Relaxed structures from a DFT study of the reaction SiH4(g) → SiH3* + H* (dissociative adsorption) at the two atoms of one dimer (bare Si and bare Si) on clean Si0.75Ge0.25(001)-2×1, strained to the lattice of Si (−1.0%)

They can include metastable forms and reference structures, such as a clean host or a free molecule. Learned potentials proposed many of the starting structures, and made any amorphous part.

A slab (Ge27H36Si86), relaxed in r2SCAN+rVV10 with the first 64 atoms held:
149
Lattice="15.3748 0 0 0 15.3748 0 0 0 27.5" pbc="T T F"
H 1.922 0.796 6.033
H 5.766 0.796 6.033
H 9.609 0.796 6.033
H 13.453 0.758 6
H 1.922 3.047 6.033
H 5.766 3.047 6.033
H 9.609 3.047 6.033
H 13.453 3.085 6
H 1.922 4.64 6.033
H 5.766 4.64 6.033
H 9.609 4.602 6
H 13.453 4.602 6
H 1.922 6.891 6.033
H 5.766 6.891 6.033
H 9.609 6.929 6
H 13.453 6.929 6
H 1.922 8.446 6
H 5.766 8.483 6.033
H 9.609 8.483 6.033
H 13.453 8.483 6.033
H 5.766 10.735 6.033
H 9.609 10.735 6.033
H 13.453 10.735 6.033
H 1.922 10.773 6
H 1.922 12.327 6.033
H 5.766 12.327 6.033
H 9.609 12.327 6.033
H 13.453 12.327 6.033
H 1.922 14.579 6.033
H 5.766 14.579 6.033
H 9.609 14.579 6.033
H 13.453 14.579 6.033
Si 1.922 1.922 7.009
Si 5.766 1.922 7.009
Si 9.609 1.922 7.009
Ge 13.453 1.922 7.009
Si 1.922 5.766 7.009
Si 5.766 5.766 7.009
Ge 9.609 5.766 7.009
Ge 13.453 5.766 7.009
Ge 1.922 9.609 7.009
Si 5.766 9.609 7.009
Si 9.609 9.609 7.009
Si 13.453 9.609 7.009
Si 1.922 13.453 7.009
Si 5.766 13.453 7.009
Si 9.609 13.453 7.009
Si 13.453 13.453 7.009
Si 0 1.922 8.391
Ge 3.844 1.922 8.391
Si 7.687 1.922 8.391
Si 11.531 1.922 8.391
Ge 0 5.766 8.391
Si 3.844 5.766 8.391
Si 7.687 5.766 8.391
Si 11.531 5.766 8.391
Si 0 9.609 8.391
Si 3.844 9.609 8.391
Si 7.687 9.609 8.391
Si 11.531 9.609 8.391
Ge 0 13.453 8.391
Ge 3.844 13.453 8.391
Si 7.687 13.453 8.391
Si 11.531 13.453 8.391
Si 7.602 3.847 9.737
Si 11.562 3.844 9.741
Si 3.899 7.691 9.746
Si 7.651 11.529 9.739
Si 11.536 11.529 9.74
Si 7.672 0.002 9.761
Ge 11.587 0 9.795
Si 15.358 0.025 9.775
Si 15.323 3.818 9.779
Si 3.84 3.865 9.768
Si 0.025 7.714 9.763
Ge 7.674 7.684 9.796
Ge 11.581 7.686 9.783
Si 3.84 11.511 9.762
Si 15.348 11.505 9.769
Ge 3.904 15.371 9.843
Ge 9.572 3.842 11.044
Si 1.968 7.697 11.038
Si 9.589 11.522 11.022
Si 1.905 0.009 11.084
Si 9.6 -0.001 11.078
Si 1.892 3.838 11.058
Si 9.642 7.68 11.12
Si 1.906 11.53 11.059
Si 5.723 3.849 11.188
Si 13.424 3.813 11.211
Si 5.755 7.693 11.221
Ge 13.431 11.526 11.237
Ge 5.744 11.556 11.225
Si 13.509 0.007 11.253
Ge 13.531 7.713 11.265
Si 5.838 15.355 11.262
Si 1.905 1.924 12.404
Si 9.59 1.908 12.424
Si 1.918 5.77 12.365
Si 9.619 5.761 12.445
Si 1.929 9.61 12.386
Si 9.623 9.627 12.399
Si 9.587 13.432 12.362
Si 1.919 13.459 12.396
Si 13.411 1.921 12.637
Ge 5.718 5.763 12.647
Si 13.5 13.474 12.65
Ge 5.724 1.937 12.653
Ge 13.478 5.724 12.697
Ge 5.763 9.591 12.697
Si 13.469 9.621 12.723
Si 5.782 13.473 12.69
Si 3.69 1.83 13.947
Si 11.419 1.831 13.92
Si 0.173 5.671 13.932
Si 3.689 5.891 13.938
Si 11.434 9.497 13.949
Si 0.143 9.71 13.923
Si 0.108 13.331 13.938
Si 7.812 13.332 13.926
Si 3.742 13.591 13.912
Ge 11.454 13.555 13.925
Ge 0.044 2.027 13.973
Ge 7.758 2.044 14.028
Ge 7.765 5.669 14.016
Si 11.433 5.857 13.972
Si 3.709 9.443 13.952
Si 7.827 9.75 13.95
Si 10.572 3.843 14.729
Si 2.828 3.864 14.666
Si 8.681 7.728 14.69
Ge 2.874 11.525 14.727
Si 10.529 11.509 14.693
Si 0.978 15.349 14.707
Si 8.693 15.359 14.672
Si 0.957 7.695 14.834
Si 10.909 0.029 15.409
Si 0.629 3.891 15.439
Si 10.897 7.69 15.4
Si 0.578 11.517 15.415
Si 8.308 11.548 15.431
Ge 3.266 0.003 15.536
Si 3.26 7.669 15.47
Ge 8.309 3.854 15.679
H 13.646 6.457 16.371
H 0.345 7.684 16.538
H 13.665 8.945 16.462
Si 14.22 7.677 16.965
H 14.285 7.621 18.442

A slab (Ge27H36Si86), relaxed in r2SCAN+rVV10 with the first 64 atoms held:
149
Lattice="15.3748 0 0 0 15.3748 0 0 0 27.5" pbc="T T F"
H 1.922 0.796 6.033
H 5.766 0.796 6.033
H 9.609 0.796 6.033
H 13.453 0.758 6
H 1.922 3.047 6.033
H 5.766 3.047 6.033
H 9.609 3.047 6.033
H 13.453 3.085 6
H 1.922 4.64 6.033
H 5.766 4.64 6.033
H 9.609 4.602 6
H 13.453 4.602 6
H 1.922 6.891 6.033
H 5.766 6.891 6.033
H 9.609 6.929 6
H 13.453 6.929 6
H 1.922 8.446 6
H 5.766 8.483 6.033
H 9.609 8.483 6.033
H 13.453 8.483 6.033
H 5.766 10.735 6.033
H 9.609 10.735 6.033
H 13.453 10.735 6.033
H 1.922 10.773 6
H 1.922 12.327 6.033
H 5.766 12.327 6.033
H 9.609 12.327 6.033
H 13.453 12.327 6.033
H 1.922 14.579 6.033
H 5.766 14.579 6.033
H 9.609 14.579 6.033
H 13.453 14.579 6.033
Si 1.922 1.922 7.009
Si 5.766 1.922 7.009
Si 9.609 1.922 7.009
Ge 13.453 1.922 7.009
Si 1.922 5.766 7.009
Si 5.766 5.766 7.009
Ge 9.609 5.766 7.009
Ge 13.453 5.766 7.009
Ge 1.922 9.609 7.009
Si 5.766 9.609 7.009
Si 9.609 9.609 7.009
Si 13.453 9.609 7.009
Si 1.922 13.453 7.009
Si 5.766 13.453 7.009
Si 9.609 13.453 7.009
Si 13.453 13.453 7.009
Si 0 1.922 8.391
Ge 3.844 1.922 8.391
Si 7.687 1.922 8.391
Si 11.531 1.922 8.391
Ge 0 5.766 8.391
Si 3.844 5.766 8.391
Si 7.687 5.766 8.391
Si 11.531 5.766 8.391
Si 0 9.609 8.391
Si 3.844 9.609 8.391
Si 7.687 9.609 8.391
Si 11.531 9.609 8.391
Ge 0 13.453 8.391
Ge 3.844 13.453 8.391
Si 7.687 13.453 8.391
Si 11.531 13.453 8.391
Si 7.603 3.847 9.736
Si 11.56 3.843 9.737
Si 7.653 11.529 9.742
Si 11.532 11.53 9.738
Si 7.67 0 9.758
Ge 11.584 0 9.795
Si 15.358 0.025 9.774
Si 15.321 3.817 9.776
Si 3.842 3.867 9.772
Si 0.024 7.714 9.765
Si 3.898 7.691 9.752
Ge 7.671 7.686 9.795
Ge 11.578 7.687 9.784
Si 3.843 11.509 9.765
Si 15.346 11.505 9.766
Ge 3.908 15.371 9.842
Ge 9.573 3.845 11.041
Si 1.966 7.695 11.047
Si 9.59 11.525 11.028
Si 1.909 0.009 11.081
Si 9.594 -0.001 11.075
Si 1.888 3.838 11.054
Si 9.635 7.688 11.118
Si 1.903 11.53 11.054
Si 13.508 0.006 11.249
Si 13.422 3.81 11.205
Si 5.728 3.851 11.194
Si 5.756 7.691 11.228
Ge 13.429 11.527 11.23
Ge 5.748 11.552 11.233
Ge 13.531 7.71 11.266
Si 5.84 15.355 11.263
Si 1.909 1.924 12.401
Si 9.593 1.907 12.409
Si 1.913 5.766 12.377
Si 9.627 5.769 12.429
Si 1.925 9.612 12.394
Si 9.63 9.631 12.403
Si 9.591 13.438 12.366
Si 1.923 13.458 12.39
Si 13.408 1.918 12.633
Si 13.501 13.473 12.644
Ge 5.739 1.937 12.656
Ge 13.47 5.716 12.691
Ge 5.742 5.765 12.662
Ge 5.783 9.586 12.711
Si 13.465 9.626 12.715
Si 5.791 13.472 12.695
Si 3.698 1.827 13.943
Si 11.402 1.821 13.891
Si 3.698 5.871 13.939
Si 11.415 5.854 13.94
Si 0.117 9.728 13.945
Si 0.111 13.333 13.928
Si 7.82 13.333 13.936
Si 3.747 13.593 13.909
Ge 11.462 13.551 13.926
Ge 0.043 2.024 13.964
Ge 7.779 2.049 14.025
Si 0.144 5.65 13.955
Ge 7.802 5.677 14.021
Si 3.715 9.461 13.954
Si 11.445 9.492 13.952
Si 7.851 9.742 13.971
Si 2.828 3.85 14.68
Si 0.993 7.694 14.676
Si 8.74 7.729 14.706
Ge 2.868 11.538 14.736
Si 10.543 11.503 14.698
Si 0.978 15.349 14.696
Si 8.706 15.36 14.671
Si 10.674 3.833 14.856
Si 10.924 0.034 15.399
Si 3.203 7.668 15.415
Si 10.963 7.675 15.407
Si 0.569 11.537 15.432
Si 8.326 11.55 15.438
Ge 3.265 0.003 15.532
Si 0.624 3.869 15.457
Ge 8.321 3.856 15.683
H 11.732 3.756 16.287
Si 11.338 3.778 17.791
H 10.668 5.067 18.04
H 10.493 2.6 18.05
H 12.669 3.685 18.431

A slab (Ge27H36Si86), relaxed in r2SCAN+rVV10 with the first 64 atoms held:
149
Lattice="15.3748 0 0 0 15.3748 0 0 0 27.5" pbc="T T F"
H 1.922 0.796 6.033
H 5.766 0.796 6.033
H 9.609 0.796 6.033
H 13.453 0.758 6
H 1.922 3.047 6.033
H 5.766 3.047 6.033
H 9.609 3.047 6.033
H 13.453 3.085 6
H 1.922 4.64 6.033
H 5.766 4.64 6.033
H 9.609 4.602 6
H 13.453 4.602 6
H 1.922 6.891 6.033
H 5.766 6.891 6.033
H 9.609 6.929 6
H 13.453 6.929 6
H 1.922 8.446 6
H 5.766 8.483 6.033
H 9.609 8.483 6.033
H 13.453 8.483 6.033
H 5.766 10.735 6.033
H 9.609 10.735 6.033
H 13.453 10.735 6.033
H 1.922 10.773 6
H 1.922 12.327 6.033
H 5.766 12.327 6.033
H 9.609 12.327 6.033
H 13.453 12.327 6.033
H 1.922 14.579 6.033
H 5.766 14.579 6.033
H 9.609 14.579 6.033
H 13.453 14.579 6.033
Si 1.922 1.922 7.009
Si 5.766 1.922 7.009
Si 9.609 1.922 7.009
Ge 13.453 1.922 7.009
Si 1.922 5.766 7.009
Si 5.766 5.766 7.009
Ge 9.609 5.766 7.009
Ge 13.453 5.766 7.009
Ge 1.922 9.609 7.009
Si 5.766 9.609 7.009
Si 9.609 9.609 7.009
Si 13.453 9.609 7.009
Si 1.922 13.453 7.009
Si 5.766 13.453 7.009
Si 9.609 13.453 7.009
Si 13.453 13.453 7.009
Si 0 1.922 8.391
Ge 3.844 1.922 8.391
Si 7.687 1.922 8.391
Si 11.531 1.922 8.391
Ge 0 5.766 8.391
Si 3.844 5.766 8.391
Si 7.687 5.766 8.391
Si 11.531 5.766 8.391
Si 0 9.609 8.391
Si 3.844 9.609 8.391
Si 7.687 9.609 8.391
Si 11.531 9.609 8.391
Ge 0 13.453 8.391
Ge 3.844 13.453 8.391
Si 7.687 13.453 8.391
Si 11.531 13.453 8.391
Si 7.604 3.848 9.739
Si 11.562 3.842 9.738
Si 3.897 7.691 9.749
Si 7.654 11.528 9.741
Si 11.534 11.53 9.738
Si 7.673 0.002 9.76
Ge 11.584 0 9.796
Si 15.356 0.025 9.775
Si 15.32 3.817 9.776
Si 3.842 3.868 9.771
Si 0.025 7.715 9.765
Ge 7.675 7.684 9.796
Ge 11.583 7.687 9.781
Si 3.84 11.509 9.765
Si 15.344 11.506 9.767
Ge 3.906 15.372 9.841
Ge 9.577 3.835 11.044
Si 1.967 7.695 11.046
Si 9.593 11.52 11.025
Si 1.907 0.01 11.079
Si 9.597 -0.001 11.081
Si 1.888 3.839 11.054
Si 9.645 7.679 11.116
Si 1.901 11.531 11.057
Si 13.421 3.811 11.207
Si 5.727 3.852 11.193
Si 5.754 7.691 11.222
Ge 13.428 11.527 11.233
Ge 5.746 11.553 11.229
Si 13.506 0.007 11.253
Ge 13.532 7.713 11.266
Si 5.839 15.357 11.26
Si 1.907 1.926 12.4
Si 9.589 1.906 12.429
Si 1.912 5.767 12.377
Si 9.63 5.756 12.431
Si 1.924 9.611 12.395
Si 9.632 9.626 12.393
Si 9.586 13.431 12.363
Si 1.918 13.461 12.391
Si 13.407 1.921 12.636
Si 13.494 13.473 12.648
Ge 5.729 1.938 12.655
Ge 13.466 5.719 12.691
Ge 5.735 5.768 12.659
Ge 5.779 9.585 12.703
Si 13.457 9.627 12.719
Si 5.783 13.474 12.688
Si 3.693 1.828 13.943
Si 11.417 1.833 13.925
Si 3.696 5.872 13.939
Si 0.114 9.727 13.946
Si 7.858 9.734 13.934
Si 0.106 13.337 13.932
Si 7.81 13.336 13.926
Ge 11.449 13.548 13.926
Si 3.744 13.598 13.907
Ge 0.044 2.027 13.965
Ge 7.759 2.05 14.036
Si 0.143 5.652 13.955
Ge 7.808 5.686 13.992
Si 11.429 5.867 13.971
Si 3.717 9.46 13.953
Si 11.433 9.483 13.953
Si 2.823 3.852 14.678
Si 10.573 3.852 14.726
Si 0.994 7.695 14.68
Ge 2.873 11.539 14.731
Si 10.527 11.496 14.687
Si 0.977 15.352 14.7
Si 8.691 15.361 14.679
Si 8.67 7.737 14.837
Si 10.909 0.025 15.407
Si 3.208 7.669 15.417
Si 0.577 11.538 15.427
Si 8.303 11.539 15.412
Ge 3.265 0.005 15.535
Si 0.621 3.872 15.459
Si 10.976 7.687 15.454
Ge 8.313 3.874 15.667
H 7.744 7.74 16.398
Si 8.232 7.875 17.861
H 9.026 9.112 17.952
H 8.991 6.651 18.167
H 6.956 7.958 18.609
